Relaxed surfaces of ZrNb7In20 (Pmm2)

Miller indices refer to the conventional cell with roughly a = 3.0 Å, b = 14.3 Å, c = 14.3 Å. A slab's termination, or an adsorbate's site, needn't be the most stable one. Unless it was free, the lattice is the bulk crystal's, which may come from another functional.

A (113) slab (80 In, 28 Nb and 4 Zr atoms), relaxed in r2SCAN with the first 50 atoms held:
112
Lattice="14.6261 0 0 -1.8353 16.794 0 0 0 24.9755" pbc="T T F"
Nb 12.404 5.058 10.781
In 10.102 7.02 10.805
Nb 4.201 13.455 10.788
In 1.905 15.364 10.846
In 13.001 8.073 10.87
In 4.803 16.474 10.875
In 13.572 2.255 10.995
In 5.394 10.614 11.031
Nb 7.313 8.286 11.137
Zr -0.918 16.695 11.13
In 7.619 5.341 11.227
Nb 7.925 2.375 11.329
Nb -0.306 10.74 11.349
In -0.612 13.671 11.268
In 9.823 0.028 11.442
In 1.625 8.428 11.448
In 2.277 2.619 11.588
In 5.157 3.681 11.642
In 8.62 10.966 11.605
Nb 2.833 5.611 11.681
In 11.512 12.028 11.663
Nb 9.201 14.001 11.678
In 4.524 8.009 12.417
In 10.885 16.345 12.445
In 10.081 4.219 12.519
In 0 6.091 12.484
In 6.395 14.477 12.491
In 1.89 12.575 12.554
In 3.129 0.102 13.342
Nb 11.793 6.59 13.276
In 9.49 8.551 13.301
Nb 3.59 14.986 13.283
In 6.027 1.212 13.37
In 12.389 9.604 13.365
In 12.961 3.786 13.49
In 4.783 12.146 13.526
Zr 0.306 1.433 13.625
Nb 6.701 9.817 13.633
In 7.007 6.872 13.723
Nb 7.313 3.907 13.825
Nb -0.918 12.271 13.845
In -1.224 15.202 13.764
In 9.211 1.56 13.937
In 1.013 9.96 13.944
In 1.665 4.15 14.084
In 4.545 5.213 14.138
In 8.008 12.498 14.101
Nb 2.222 7.142 14.176
In 10.9 13.559 14.159
Nb 8.589 15.532 14.174
In 7.52 12.008 7.43
In 11.337 1.242 7.751
In 3.12 9.589 7.817
In 10.615 5.739 8.166
In 2.508 14.042 8.193
In 5.434 15.078 8.225
In 14.291 0.965 8.342
In 13.597 6.727 8.275
In 6.084 9.31 8.328
In 7.876 4.061 8.442
In -0.278 12.318 8.436
Nb 12.785 3.791 8.504
Nb 4.704 12.089 8.525
Zr -0.257 15.348 8.643
In 8.595 15.343 8.7
In 2.153 6.972 8.783
In 9.186 9.647 8.81
In 2.802 1.286 8.919
Nb 7.934 7.049 8.859
Nb 8.425 1.038 9.025
In 5.711 2.145 8.995
Nb 0.193 9.401 9.056
In 12.089 10.548 9.057
Nb 3.425 4.25 9.431
Nb 9.752 12.579 9.377
In 0.637 4.53 9.68
In 5.163 6.524 9.699
In 11.527 14.84 9.732
In 10.462 2.966 9.935
In 2.273 11.335 9.949
In 6.979 13.091 10.022
In -0.577 7.493 14.927
In 12.346 0.85 15.038
In 4.164 9.22 15.048
In 9.458 5.75 15.236
In 1.252 14.059 15.296
In 5.77 16.034 15.273
Nb 3.015 16.366 15.538
Nb 11.256 8.011 15.579
In 8.937 10.033 15.934
Nb 6.23 11.131 15.923
In 2.576 1.676 15.974
In 5.49 2.534 16.06
Zr -0.276 2.894 16.148
Nb 6.701 5.147 16.113
Nb 13.07 13.52 16.114
In 11.825 10.927 16.153
In 4.258 13.616 16.187
In 12.369 5.31 16.274
Nb 1.736 8.487 16.448
Nb 10.054 0.007 16.457
In 6.759 8.132 16.524
In -1.4 16.466 16.535
In 8.527 2.933 16.558
In 0.294 11.263 16.646
In 7.427 13.842 16.698
In 0.994 5.62 16.792
In 3.983 6.502 16.763
In 10.405 14.87 16.781
In 3.223 11.053 17.072
In 11.406 2.575 17.27
In 13.516 8.57 17.52

A (113) slab (80 In, 28 Nb and 4 Zr atoms), relaxed in r2SCAN with the first 59 atoms held:
112
Lattice="14.6261 0 0 -1.8353 16.794 0 0 0 24.9755" pbc="T T F"
In 13.516 8.57 6.206
In 11.406 2.575 6.455
In 3.223 11.053 6.654
In 0.994 5.62 6.933
In 10.405 14.87 6.945
In 3.983 6.502 6.962
In 7.427 13.842 7.028
In 0.294 11.263 7.08
In 8.527 2.933 7.167
In 6.759 8.132 7.201
In -1.4 16.466 7.191
Nb 10.054 0.007 7.269
Nb 1.736 8.487 7.277
In 12.369 5.31 7.451
In 4.258 13.616 7.539
Zr -0.276 2.894 7.577
Nb 6.701 5.147 7.613
In 11.825 10.927 7.572
Nb 13.07 13.52 7.611
In 5.49 2.534 7.666
In 2.576 1.676 7.751
In 8.937 10.033 7.792
Nb 6.23 11.131 7.802
Nb 11.256 8.011 8.146
Nb 3.015 16.366 8.188
In 1.252 14.059 8.43
In 9.458 5.75 8.489
In 5.77 16.034 8.452
In 12.346 0.85 8.688
In 4.164 9.22 8.677
In -0.577 7.493 8.798
Nb 2.222 7.142 9.549
In 1.665 4.15 9.642
In 4.545 5.213 9.588
In 8.008 12.498 9.625
In 10.9 13.559 9.567
Nb 8.589 15.532 9.552
In 9.211 1.56 9.788
In 1.013 9.96 9.782
Nb 7.313 3.907 9.901
Nb -0.918 12.271 9.881
In 7.007 6.872 10.003
In -1.224 15.202 9.962
Zr 0.306 1.433 10.1
Nb 6.701 9.817 10.093
In 12.961 3.786 10.235
In 4.783 12.146 10.199
In 3.129 0.102 10.384
In 6.027 1.212 10.355
Nb 11.793 6.59 10.449
In 9.49 8.551 10.425
In 12.389 9.604 10.36
Nb 3.59 14.986 10.442
In 10.081 4.219 11.207
In 0 6.091 11.241
In 1.89 12.575 11.171
In 6.395 14.477 11.234
In 4.524 8.009 11.309
In 10.885 16.345 11.28
Nb 9.244 13.901 12.033
In 5.2 3.647 12.128
Nb 2.88 5.553 12.068
In 11.591 12.05 12.116
In 2.179 2.646 12.195
In 8.587 10.944 12.193
In 1.626 8.376 12.348
Nb 7.938 2.317 12.382
Nb -0.29 10.7 12.362
In 8.013 16.759 12.363
In 7.624 5.313 12.537
Nb 7.34 8.267 12.587
In -0.568 13.665 12.566
Zr -0.947 16.716 12.584
In 13.562 2.275 12.793
In 5.404 10.6 12.751
Nb 12.374 5.036 12.906
In 10.09 7.035 12.919
In 13.002 8.049 12.853
Nb 4.176 13.388 12.873
In 1.889 15.396 12.947
In 4.778 16.432 12.88
In 6.972 13.106 13.7
In 10.442 2.949 13.788
In 2.261 11.3 13.771
In 5.164 6.516 14.023
In 11.513 14.847 13.995
In 0.626 4.556 14.09
Nb 3.428 4.232 14.319
Nb 9.765 12.55 14.36
Nb 8.419 1.001 14.708
In 5.708 2.105 14.742
Nb 0.185 9.372 14.683
In 12.096 10.512 14.678
In 2.778 1.282 14.825
Nb 7.931 7.03 14.878
In 2.17 6.947 15.005
In 9.192 9.62 14.952
Zr -0.268 15.347 15.116
In 8.607 15.291 15.089
Nb 12.752 3.798 15.218
Nb 4.685 12.07 15.19
In 7.861 4.03 15.304
In -0.277 12.286 15.341
In 14.271 0.927 15.416
In 6.076 9.272 15.424
In 10.592 5.723 15.541
In 13.565 6.722 15.467
In 2.502 14.005 15.529
In 5.423 15.04 15.522
In 3.112 9.59 15.936
In 11.329 1.224 15.972
In 7.501 11.981 16.281

A (113) slab with H added as an adsorbate (1 H, 80 In, 28 Nb and 4 Zr atoms), relaxed in r2SCAN with the first 59 atoms held:
113
Lattice="14.6261 0 0 -1.8353 16.794 0 0 0 24.9755" pbc="T T F"
In 13.516 8.57 6.206
In 11.406 2.575 6.455
In 3.223 11.053 6.654
In 0.994 5.62 6.933
In 10.405 14.87 6.945
In 3.983 6.502 6.962
In 7.427 13.842 7.028
In 0.294 11.263 7.08
In 8.527 2.933 7.167
In 6.759 8.132 7.201
In -1.4 16.466 7.191
Nb 10.054 0.007 7.269
Nb 1.736 8.487 7.277
In 12.369 5.31 7.451
In 4.258 13.616 7.539
Zr -0.276 2.894 7.577
Nb 6.701 5.147 7.613
In 11.825 10.927 7.572
Nb 13.07 13.52 7.611
In 5.49 2.534 7.666
In 2.576 1.676 7.751
In 8.937 10.033 7.792
Nb 6.23 11.131 7.802
Nb 11.256 8.011 8.146
Nb 3.015 16.366 8.188
In 1.252 14.059 8.43
In 9.458 5.75 8.489
In 5.77 16.034 8.452
In 12.346 0.85 8.688
In 4.164 9.22 8.677
In -0.577 7.493 8.798
Nb 2.222 7.142 9.549
In 1.665 4.15 9.642
In 4.545 5.213 9.588
In 8.008 12.498 9.625
In 10.9 13.559 9.567
Nb 8.589 15.532 9.552
In 9.211 1.56 9.788
In 1.013 9.96 9.782
Nb 7.313 3.907 9.901
Nb -0.918 12.271 9.881
In 7.007 6.872 10.003
In -1.224 15.202 9.962
Zr 0.306 1.433 10.1
Nb 6.701 9.817 10.093
In 12.961 3.786 10.235
In 4.783 12.146 10.199
In 3.129 0.102 10.384
In 6.027 1.212 10.355
Nb 11.793 6.59 10.449
In 9.49 8.551 10.425
In 12.389 9.604 10.36
Nb 3.59 14.986 10.442
In 10.081 4.219 11.207
In 0 6.091 11.241
In 1.89 12.575 11.171
In 6.395 14.477 11.234
In 4.524 8.009 11.309
In 10.885 16.345 11.28
Nb 9.241 13.906 12.034
In 5.204 3.653 12.126
Nb 2.88 5.553 12.069
In 8.578 10.98 12.124
In 11.589 12.049 12.124
In 2.181 2.642 12.189
Nb 7.94 2.317 12.375
In 1.624 8.38 12.351
Nb -0.296 10.701 12.364
In 8.008 16.758 12.354
In 7.619 5.319 12.541
Nb 7.385 8.282 12.621
In -0.57 13.668 12.561
Zr -0.952 16.712 12.583
In 13.568 2.275 12.783
In 5.413 10.599 12.764
Nb 12.378 5.031 12.904
In 10.106 7.01 12.915
In 13.003 8.046 12.853
Nb 4.17 13.392 12.874
In 1.882 15.402 12.949
In 4.776 16.432 12.873
In 6.968 13.109 13.703
In 10.468 2.903 13.759
In 2.248 11.307 13.774
In 5.176 6.513 14.038
In 11.504 14.842 13.987
In 0.63 4.553 14.087
Nb 3.424 4.21 14.311
Nb 9.75 12.549 14.373
Nb 8.419 0.985 14.705
In 5.7 2.095 14.727
Nb 0.169 9.373 14.688
In 12.087 10.502 14.684
In 2.756 1.288 14.831
Nb 7.987 7.03 14.929
In 9.091 9.729 14.859
In 2.178 6.937 14.993
Zr -0.29 15.347 15.112
In 8.598 15.317 15.087
Nb 12.763 3.77 15.218
Nb 4.666 12.086 15.191
In 7.87 4.001 15.281
In -0.29 12.292 15.332
In 14.232 0.933 15.41
In 6.043 9.243 15.445
In 13.553 6.71 15.475
In 2.484 14.013 15.527
In 5.406 15.043 15.521
In 10.582 5.608 15.551
H 9.261 8.02 15.925
In 3.129 9.557 15.894
In 11.259 1.297 16.067
In 7.451 12.001 16.293

A (113) slab with H added as an adsorbate (1 H, 80 In, 28 Nb and 4 Zr atoms), relaxed in r2SCAN with the first 59 atoms held:
113
Lattice="14.6261 0 0 -1.8353 16.794 0 0 0 24.9755" pbc="T T F"
In 7.52 12.008 6.18
In 11.337 1.242 6.501
In 3.12 9.589 6.567
In 10.615 5.739 6.916
In 2.508 14.042 6.943
In 13.597 6.727 7.025
In 5.434 15.078 6.975
In 14.291 0.965 7.092
In 6.084 9.31 7.078
In 7.876 4.061 7.192
In -0.278 12.318 7.186
Nb 12.785 3.791 7.254
Nb 4.704 12.089 7.275
Zr -0.257 15.348 7.393
In 8.595 15.343 7.45
In 2.153 6.972 7.533
Nb 7.934 7.049 7.609
In 9.186 9.647 7.56
In 2.802 1.286 7.669
In 5.711 2.145 7.745
Nb 8.425 1.038 7.775
Nb 0.193 9.401 7.806
In 12.089 10.548 7.807
Nb 9.752 12.579 8.127
Nb 3.425 4.25 8.181
In 0.637 4.53 8.43
In 5.163 6.524 8.449
In 11.527 14.84 8.482
In 10.462 2.966 8.685
In 2.273 11.335 8.699
In 6.979 13.091 8.772
Nb 12.404 5.058 9.531
Nb 4.201 13.455 9.538
In 10.102 7.02 9.555
In 13.001 8.073 9.62
In 1.905 15.364 9.596
In 4.803 16.474 9.625
In 13.572 2.255 9.745
In 5.394 10.614 9.781
Nb 7.313 8.286 9.887
Zr -0.918 16.695 9.88
In 7.619 5.341 9.977
In -0.612 13.671 10.018
Nb 7.925 2.375 10.079
Nb -0.306 10.74 10.099
In 9.823 0.028 10.192
In 1.625 8.428 10.198
In 2.277 2.619 10.338
In 5.157 3.681 10.392
Nb 2.833 5.611 10.431
In 8.62 10.966 10.355
In 11.512 12.028 10.413
Nb 9.201 14.001 10.428
In 0 6.091 11.234
In 4.524 8.009 11.167
In 6.395 14.477 11.241
In 10.885 16.345 11.195
In 10.081 4.219 11.269
In 1.89 12.575 11.304
Nb 11.754 6.673 12.031
In 3.084 0.124 12.128
In 9.43 8.545 12.114
In 12.444 9.589 12.117
Nb 3.563 15.051 12.061
In 6.106 1.203 12.174
Zr 0.318 1.427 12.339
In 12.965 3.859 12.403
Nb 6.697 9.872 12.364
In 4.781 12.196 12.356
In 6.975 6.88 12.494
In -1.215 15.209 12.528
Nb 7.31 3.922 12.56
Nb -0.987 12.273 12.616
In 9.239 1.565 12.745
In 1 9.975 12.763
In 1.61 4.179 12.935
In 4.523 5.154 12.896
Nb 2.245 7.187 12.878
In 8.018 12.535 12.853
In 10.899 13.569 12.891
Nb 8.602 15.591 12.885
In -0.566 7.466 13.687
In 12.354 0.91 13.768
In 4.186 9.249 13.791
In 9.463 5.769 13.987
In 1.244 14.075 14.06
In 5.784 16.033 14.058
Nb 3.024 16.41 14.305
Nb 11.259 8.05 14.36
In 2.582 1.7 14.737
In 8.942 10.079 14.702
Nb 6.257 11.167 14.689
In 5.51 2.54 14.83
In 11.923 10.85 14.847
Nb 6.691 5.166 14.856
Nb 13.021 13.533 14.92
Zr -0.269 2.893 14.952
In 4.234 13.664 14.985
In 12.35 5.353 15.123
Nb 10.082 0.041 15.205
Nb 1.772 8.491 15.193
In 8.544 2.987 15.32
In 6.778 8.152 15.274
In -1.398 16.5 15.269
In 0.34 11.334 15.438
In 3.997 6.519 15.479
In 7.462 13.872 15.476
In 10.434 14.985 15.499
In 1.002 5.645 15.602
In 3.235 11.081 15.818
H 11.736 12.543 15.905
In 11.408 2.59 16.072
In 13.588 8.59 16.27

A (113) slab with H added as an adsorbate (1 H, 80 In, 28 Nb and 4 Zr atoms), relaxed in r2SCAN with the first 59 atoms held:
113
Lattice="14.6261 0 0 -1.8353 16.794 0 0 0 24.9755" pbc="T T F"
In 13.516 8.57 6.206
In 11.406 2.575 6.455
In 3.223 11.053 6.654
In 0.994 5.62 6.933
In 10.405 14.87 6.945
In 3.983 6.502 6.962
In 7.427 13.842 7.028
In 0.294 11.263 7.08
In 8.527 2.933 7.167
In 6.759 8.132 7.201
In -1.4 16.466 7.191
Nb 10.054 0.007 7.269
Nb 1.736 8.487 7.277
In 12.369 5.31 7.451
In 4.258 13.616 7.539
Zr -0.276 2.894 7.577
Nb 6.701 5.147 7.613
In 11.825 10.927 7.572
Nb 13.07 13.52 7.611
In 5.49 2.534 7.666
In 2.576 1.676 7.751
In 8.937 10.033 7.792
Nb 6.23 11.131 7.802
Nb 11.256 8.011 8.146
Nb 3.015 16.366 8.188
In 1.252 14.059 8.43
In 9.458 5.75 8.489
In 5.77 16.034 8.452
In 12.346 0.85 8.688
In 4.164 9.22 8.677
In -0.577 7.493 8.798
Nb 2.222 7.142 9.549
In 1.665 4.15 9.642
In 4.545 5.213 9.588
In 8.008 12.498 9.625
In 10.9 13.559 9.567
Nb 8.589 15.532 9.552
In 9.211 1.56 9.788
In 1.013 9.96 9.782
Nb 7.313 3.907 9.901
Nb -0.918 12.271 9.881
In 7.007 6.872 10.003
In -1.224 15.202 9.962
Zr 0.306 1.433 10.1
Nb 6.701 9.817 10.093
In 12.961 3.786 10.235
In 4.783 12.146 10.199
In 3.129 0.102 10.384
In 6.027 1.212 10.355
Nb 11.793 6.59 10.449
In 9.49 8.551 10.425
In 12.389 9.604 10.36
Nb 3.59 14.986 10.442
In 10.081 4.219 11.207
In 0 6.091 11.241
In 1.89 12.575 11.171
In 6.395 14.477 11.234
In 4.524 8.009 11.309
In 10.885 16.345 11.28
Nb 9.245 13.903 12.03
In 5.207 3.65 12.13
Nb 2.874 5.545 12.063
In 11.595 12.051 12.108
In 2.182 2.64 12.197
In 8.582 10.948 12.183
In 1.626 8.367 12.346
Nb 7.935 2.312 12.385
Nb -0.283 10.696 12.358
In 8.012 16.761 12.358
In 7.643 5.309 12.545
In -0.566 13.66 12.569
Zr -0.944 16.713 12.586
Nb 7.317 8.269 12.658
In 5.389 10.639 12.681
In 13.562 2.274 12.793
Nb 12.374 5.036 12.908
In 10.083 7.022 12.914
In 12.993 8.049 12.854
Nb 4.176 13.393 12.876
In 4.779 16.427 12.881
In 1.892 15.394 12.956
In 6.977 13.103 13.701
In 10.443 2.939 13.786
In 2.278 11.28 13.754
In 5.154 6.494 13.974
In 11.518 14.845 13.99
In 0.622 4.557 14.083
Nb 3.426 4.236 14.323
Nb 9.774 12.548 14.352
Nb 8.427 0.985 14.711
In 5.712 2.097 14.745
Nb 0.204 9.355 14.684
In 12.114 10.505 14.666
In 2.768 1.283 14.834
Nb 7.91 7.021 14.94
In 9.236 9.603 14.888
In 2.176 6.944 15.017
Zr -0.266 15.332 15.12
In 8.614 15.296 15.078
Nb 12.75 3.79 15.218
Nb 4.708 12.025 15.195
In 7.861 4.022 15.339
In 6.018 9.304 15.347
In -0.259 12.266 15.344
In 14.253 0.913 15.413
In 10.581 5.714 15.543
In 13.558 6.718 15.464
In 2.51 13.973 15.531
In 5.424 15.022 15.518
In 11.3 1.246 16.015
In 3.03 9.637 15.993
In 7.534 11.927 16.244
H 6.973 7.874 16.377

A (113) slab with N added as an adsorbate (80 In, 1 N, 28 Nb and 4 Zr atoms), relaxed in r2SCAN with the first 59 atoms held:
113
Lattice="14.6261 0 0 -1.8353 16.794 0 0 0 24.9755" pbc="T T F"
In 7.52 12.008 6.18
In 11.337 1.242 6.501
In 3.12 9.589 6.567
In 10.615 5.739 6.916
In 2.508 14.042 6.943
In 13.597 6.727 7.025
In 5.434 15.078 6.975
In 14.291 0.965 7.092
In 6.084 9.31 7.078
In 7.876 4.061 7.192
In -0.278 12.318 7.186
Nb 12.785 3.791 7.254
Nb 4.704 12.089 7.275
Zr -0.257 15.348 7.393
In 8.595 15.343 7.45
In 2.153 6.972 7.533
Nb 7.934 7.049 7.609
In 9.186 9.647 7.56
In 2.802 1.286 7.669
In 5.711 2.145 7.745
Nb 8.425 1.038 7.775
Nb 0.193 9.401 7.806
In 12.089 10.548 7.807
Nb 9.752 12.579 8.127
Nb 3.425 4.25 8.181
In 0.637 4.53 8.43
In 5.163 6.524 8.449
In 11.527 14.84 8.482
In 10.462 2.966 8.685
In 2.273 11.335 8.699
In 6.979 13.091 8.772
Nb 12.404 5.058 9.531
Nb 4.201 13.455 9.538
In 10.102 7.02 9.555
In 13.001 8.073 9.62
In 1.905 15.364 9.596
In 4.803 16.474 9.625
In 13.572 2.255 9.745
In 5.394 10.614 9.781
Nb 7.313 8.286 9.887
Zr -0.918 16.695 9.88
In 7.619 5.341 9.977
In -0.612 13.671 10.018
Nb 7.925 2.375 10.079
Nb -0.306 10.74 10.099
In 9.823 0.028 10.192
In 1.625 8.428 10.198
In 2.277 2.619 10.338
In 5.157 3.681 10.392
Nb 2.833 5.611 10.431
In 8.62 10.966 10.355
In 11.512 12.028 10.413
Nb 9.201 14.001 10.428
In 0 6.091 11.234
In 4.524 8.009 11.167
In 6.395 14.477 11.241
In 10.885 16.345 11.195
In 10.081 4.219 11.269
In 1.89 12.575 11.304
Nb 11.749 6.682 12.035
In 3.082 0.067 12.068
In 9.42 8.552 12.102
Nb 3.573 15.039 12.057
In 6.082 1.2 12.169
In 12.435 9.613 12.174
In 4.782 12.199 12.349
In 12.974 3.87 12.379
Nb 6.69 9.875 12.358
Zr 0.322 1.407 12.469
In 6.947 6.88 12.487
In -1.231 15.18 12.516
Nb 7.316 3.921 12.569
Nb -0.937 12.254 12.56
In 9.2 1.558 12.759
In 1.012 9.965 12.753
In 8.02 12.532 12.849
In 4.523 5.092 12.933
Nb 2.246 7.213 12.867
In 10.908 13.534 12.908
Nb 8.59 15.583 12.887
In 1.637 4.243 12.953
In 12.217 1.007 13.693
In -0.57 7.452 13.694
In 4.18 9.264 13.788
In 9.426 5.823 13.954
In 1.303 13.983 13.968
In 5.757 16.068 14.124
Nb 11.235 8.069 14.346
Nb 2.97 16.403 14.306
In 2.833 1.95 14.499
N 0.611 1.363 14.653
In 8.937 10.092 14.7
Nb 6.244 11.171 14.679
Nb 13.1 13.494 14.844
In 5.751 2.42 14.942
Nb 6.73 5.181 14.862
In 11.834 10.951 14.918
Zr 14.25 3.025 15.042
In 4.27 13.658 14.986
In 12.223 5.402 15.099
Nb 10.118 0.005 15.22
Nb 1.769 8.515 15.197
In 8.663 3.092 15.338
In 6.767 8.166 15.259
In 0.305 11.284 15.44
In 3.986 6.515 15.462
In 7.477 13.888 15.451
In 10.525 14.997 15.457
In -0.817 16.17 15.466
In 0.968 5.737 15.681
In 3.231 11.085 15.826
In 11.42 2.58 16.13
In 13.539 8.613 16.264

A (113) slab with N added as an adsorbate (80 In, 1 N, 28 Nb and 4 Zr atoms), relaxed in r2SCAN with the first 59 atoms held:
113
Lattice="14.6261 0 0 -1.8353 16.794 0 0 0 24.9755" pbc="T T F"
In 13.516 8.57 6.206
In 11.406 2.575 6.455
In 3.223 11.053 6.654
In 0.994 5.62 6.933
In 10.405 14.87 6.945
In 3.983 6.502 6.962
In 7.427 13.842 7.028
In 0.294 11.263 7.08
In 8.527 2.933 7.167
In 6.759 8.132 7.201
In -1.4 16.466 7.191
Nb 10.054 0.007 7.269
Nb 1.736 8.487 7.277
In 12.369 5.31 7.451
In 4.258 13.616 7.539
Zr -0.276 2.894 7.577
Nb 6.701 5.147 7.613
In 11.825 10.927 7.572
Nb 13.07 13.52 7.611
In 5.49 2.534 7.666
In 2.576 1.676 7.751
In 8.937 10.033 7.792
Nb 6.23 11.131 7.802
Nb 11.256 8.011 8.146
Nb 3.015 16.366 8.188
In 1.252 14.059 8.43
In 9.458 5.75 8.489
In 5.77 16.034 8.452
In 12.346 0.85 8.688
In 4.164 9.22 8.677
In -0.577 7.493 8.798
Nb 2.222 7.142 9.549
In 1.665 4.15 9.642
In 4.545 5.213 9.588
In 8.008 12.498 9.625
In 10.9 13.559 9.567
Nb 8.589 15.532 9.552
In 9.211 1.56 9.788
In 1.013 9.96 9.782
Nb 7.313 3.907 9.901
Nb -0.918 12.271 9.881
In 7.007 6.872 10.003
In -1.224 15.202 9.962
Zr 0.306 1.433 10.1
Nb 6.701 9.817 10.093
In 12.961 3.786 10.235
In 4.783 12.146 10.199
In 3.129 0.102 10.384
In 6.027 1.212 10.355
Nb 11.793 6.59 10.449
In 9.49 8.551 10.425
In 12.389 9.604 10.36
Nb 3.59 14.986 10.442
In 10.081 4.219 11.207
In 0 6.091 11.241
In 1.89 12.575 11.171
In 6.395 14.477 11.234
In 4.524 8.009 11.309
In 10.885 16.345 11.28
Nb 2.87 5.587 12.026
Nb 9.231 13.888 12.022
In 5.19 3.669 12.113
In 11.583 12.036 12.11
In 2.222 2.646 12.186
In 8.564 10.935 12.193
In 1.623 8.372 12.336
Nb 7.937 2.32 12.375
Nb -0.289 10.682 12.361
In 7.989 16.754 12.36
In 7.632 5.292 12.55
Nb 7.337 8.252 12.589
In -0.598 13.65 12.571
In 13.592 2.339 12.723
Zr -0.937 16.743 12.715
In 12.999 8.041 12.842
In 5.422 10.605 12.754
Nb 12.364 5.056 12.902
In 10.086 7.026 12.936
Nb 4.174 13.371 12.869
In 4.763 16.431 12.881
In 1.892 15.351 12.95
In 10.512 2.861 13.73
In 2.282 11.266 13.739
In 6.976 13.135 13.726
In 0.603 4.648 13.956
In 5.177 6.526 13.98
In 11.465 14.777 14.009
Nb 3.417 4.313 14.32
Nb 9.742 12.492 14.331
Nb 8.387 0.999 14.739
In 5.645 2.147 14.689
Nb 0.211 9.308 14.682
In 12.084 10.451 14.653
N 1.131 0.26 14.918
Nb 7.914 7.001 14.885
In 2.184 6.969 15.032
In 9.189 9.574 14.959
In 8.64 15.414 15.079
Nb 12.779 3.776 15.209
Nb 4.703 12.039 15.204
Zr -0.244 15.174 15.207
In 13.463 0.731 15.263
In 2.312 1.985 15.315
In 7.943 3.948 15.28
In 6.049 9.256 15.424
In -0.243 12.124 15.358
In 10.583 5.639 15.542
In 13.529 6.723 15.472
In 5.39 15.043 15.547
In 2.53 13.928 15.554
In 3.031 9.67 16.022
In 7.517 11.933 16.264
In 10.745 1.778 16.441

A (113) slab with N added as an adsorbate (80 In, 1 N, 28 Nb and 4 Zr atoms), relaxed in r2SCAN with the first 59 atoms held:
113
Lattice="14.6261 0 0 -1.8353 16.794 0 0 0 24.9755" pbc="T T F"
In 13.516 8.57 6.206
In 11.406 2.575 6.455
In 3.223 11.053 6.654
In 0.994 5.62 6.933
In 10.405 14.87 6.945
In 3.983 6.502 6.962
In 7.427 13.842 7.028
In 0.294 11.263 7.08
In 8.527 2.933 7.167
In 6.759 8.132 7.201
In -1.4 16.466 7.191
Nb 10.054 0.007 7.269
Nb 1.736 8.487 7.277
In 12.369 5.31 7.451
In 4.258 13.616 7.539
Zr -0.276 2.894 7.577
Nb 6.701 5.147 7.613
In 11.825 10.927 7.572
Nb 13.07 13.52 7.611
In 5.49 2.534 7.666
In 2.576 1.676 7.751
In 8.937 10.033 7.792
Nb 6.23 11.131 7.802
Nb 11.256 8.011 8.146
Nb 3.015 16.366 8.188
In 1.252 14.059 8.43
In 9.458 5.75 8.489
In 5.77 16.034 8.452
In 12.346 0.85 8.688
In 4.164 9.22 8.677
In -0.577 7.493 8.798
Nb 2.222 7.142 9.549
In 1.665 4.15 9.642
In 4.545 5.213 9.588
In 8.008 12.498 9.625
In 10.9 13.559 9.567
Nb 8.589 15.532 9.552
In 9.211 1.56 9.788
In 1.013 9.96 9.782
Nb 7.313 3.907 9.901
Nb -0.918 12.271 9.881
In 7.007 6.872 10.003
In -1.224 15.202 9.962
Zr 0.306 1.433 10.1
Nb 6.701 9.817 10.093
In 12.961 3.786 10.235
In 4.783 12.146 10.199
In 3.129 0.102 10.384
In 6.027 1.212 10.355
Nb 11.793 6.59 10.449
In 9.49 8.551 10.425
In 12.389 9.604 10.36
Nb 3.59 14.986 10.442
In 10.081 4.219 11.207
In 0 6.091 11.241
In 1.89 12.575 11.171
In 6.395 14.477 11.234
In 4.524 8.009 11.309
In 10.885 16.345 11.28
Nb 9.251 13.905 12.019
In 5.188 3.643 12.136
Nb 2.872 5.55 12.059
In 11.598 12.034 12.097
In 2.156 2.614 12.243
In 8.585 10.933 12.173
Nb 7.941 2.318 12.385
In 1.627 8.369 12.358
Nb -0.28 10.699 12.367
In 8.026 16.755 12.361
In 7.618 5.309 12.541
Nb 7.327 8.26 12.585
In -0.559 13.648 12.593
In 5.411 10.595 12.735
Zr -1.001 16.711 12.659
In 13.508 2.298 12.764
Nb 12.356 5.075 12.89
In 10.075 7.043 12.92
In 13.008 8.053 12.872
Nb 4.195 13.377 12.875
In 4.781 16.431 12.885
In 1.9 15.4 12.991
In 2.304 11.274 13.735
In 6.987 13.087 13.69
In 10.411 2.999 13.834
In 0.587 4.676 13.958
In 5.151 6.512 14.002
In 11.476 14.698 14.111
Nb 3.401 4.286 14.319
Nb 9.763 12.481 14.342
N -1.695 16.301 14.595
Nb 8.463 1.02 14.69
In 5.764 2.072 14.712
Nb 0.209 9.362 14.702
In 12.119 10.55 14.681
In 3.047 1.189 14.852
Nb 7.901 7.026 14.883
In 9.179 9.611 14.94
In 2.17 6.966 15.055
In 8.603 15.256 15.112
Nb 12.787 3.803 15.181
Nb 4.734 12.022 15.199
In 7.85 4.032 15.31
Zr -0.141 15.295 15.296
In 6.052 9.273 15.413
In -0.179 12.229 15.441
In 10.59 5.749 15.549
In 13.563 6.74 15.516
In 2.643 13.948 15.547
In 5.481 15.049 15.511
In 11.672 1.071 15.639
In 0.172 1.62 15.725
In 3.012 9.694 16.031
In 7.531 12.004 16.299
